Relaxed point defects in Zr3GeN2 (P63/mmc)

Each is one defect in a periodic cell, named by the atoms that it adds and removes. Nearby atoms may have rearranged, and its site needn't be the most stable one. Unless it was free, the lattice is the bulk crystal's, which may come from another functional.

One interstitial N atom (Ge14N29Zr42), relaxed in r2SCAN with the lattice free:
85
Lattice="6.4817 5.6133 0 1.6204 -8.4199 0 0 0 -19.2061" pbc="T T T"
Zr 4.862 -2.816 -19.198
N 1.619 -4.686 -17.905
N 4.866 -4.69 -17.904
N 3.238 -1.883 -17.904
N 6.483 -1.877 -17.904
N 1.621 0.926 -17.901
N 4.865 0.927 -17.905
N 6.483 3.73 -17.905
Zr 1.62 -6.56 -16.568
Zr 3.241 -3.751 -16.568
Zr 6.483 -3.753 -16.568
Zr 1.623 -0.946 -16.568
Zr 4.863 -0.945 -16.568
Zr 3.242 1.863 -16.568
Zr 6.483 1.861 -16.567
Ge 3.229 -5.623 -14.409
Ge 1.627 -2.828 -14.409
Ge 4.862 -2.816 -14.409
Ge 0.007 -0.021 -14.409
Ge 3.248 0.001 -14.409
Ge 6.47 -0.009 -14.409
Ge 4.869 2.807 -14.409
Zr 1.62 -6.56 -12.25
Zr 1.623 -0.946 -12.25
Zr 3.242 1.863 -12.25
Zr 6.483 1.861 -12.251
Zr 3.241 -3.751 -12.249
Zr 6.483 -3.753 -12.249
Zr 4.863 -0.945 -12.249
N 1.619 -4.686 -10.913
N 4.866 -4.69 -10.913
N 3.238 -1.883 -10.913
N 6.483 -1.877 -10.913
N 1.621 0.926 -10.917
N 4.865 0.927 -10.913
N 6.483 3.73 -10.913
Zr 3.243 -5.62 -9.612
Zr 1.62 -2.816 -9.602
Zr 4.862 -2.816 -9.62
Zr 3.244 -0.013 -9.612
Zr 6.484 -0.009 -9.602
Zr 4.863 2.795 -9.602
Zr 6.479 5.603 -9.612
N 1.635 -6.56 -8.31
N 3.243 -3.759 -8.317
N 6.488 -3.747 -8.317
N 1.616 -0.933 -8.31
N 4.855 -0.943 -8.317
N 3.234 1.85 -8.31
N 6.483 1.861 -8.317
Zr 1.621 -4.666 -6.97
Zr 4.876 -4.672 -6.979
Zr 3.248 -1.9 -6.979
Zr 6.462 -1.877 -6.979
Zr 1.621 0.926 -6.951
Zr 4.881 0.916 -6.97
Zr 6.465 3.721 -6.97
Ge 3.263 -5.488 -4.806
Ge 7.975 -2.866 -4.806
Ge 4.862 -2.816 -4.806
Ge 1.592 -2.683 -4.806
Ge 3.348 -0.096 -4.806
Ge 6.613 -0.051 -4.806
N 1.621 0.926 -4.806
Ge 4.761 2.705 -4.806
Zr 1.621 0.926 -2.661
Zr 1.621 -4.666 -2.641
Zr 4.876 -4.672 -2.632
Zr 3.248 -1.9 -2.632
Zr 6.462 -1.877 -2.632
Zr 4.881 0.916 -2.641
Zr 6.465 3.721 -2.641
N 1.635 -6.56 -1.301
N 3.243 -3.759 -1.295
N 6.488 -3.747 -1.295
N 1.616 -0.933 -1.301
N 4.855 -0.943 -1.295
N 3.234 1.85 -1.301
N 6.483 1.861 -1.295
Zr 3.243 -5.62 0
Zr 1.62 -2.816 -0.01
Zr 3.244 -0.013 0
Zr 6.484 -0.009 -0.01
Zr 4.863 2.795 -0.01
Zr 6.479 5.603 0
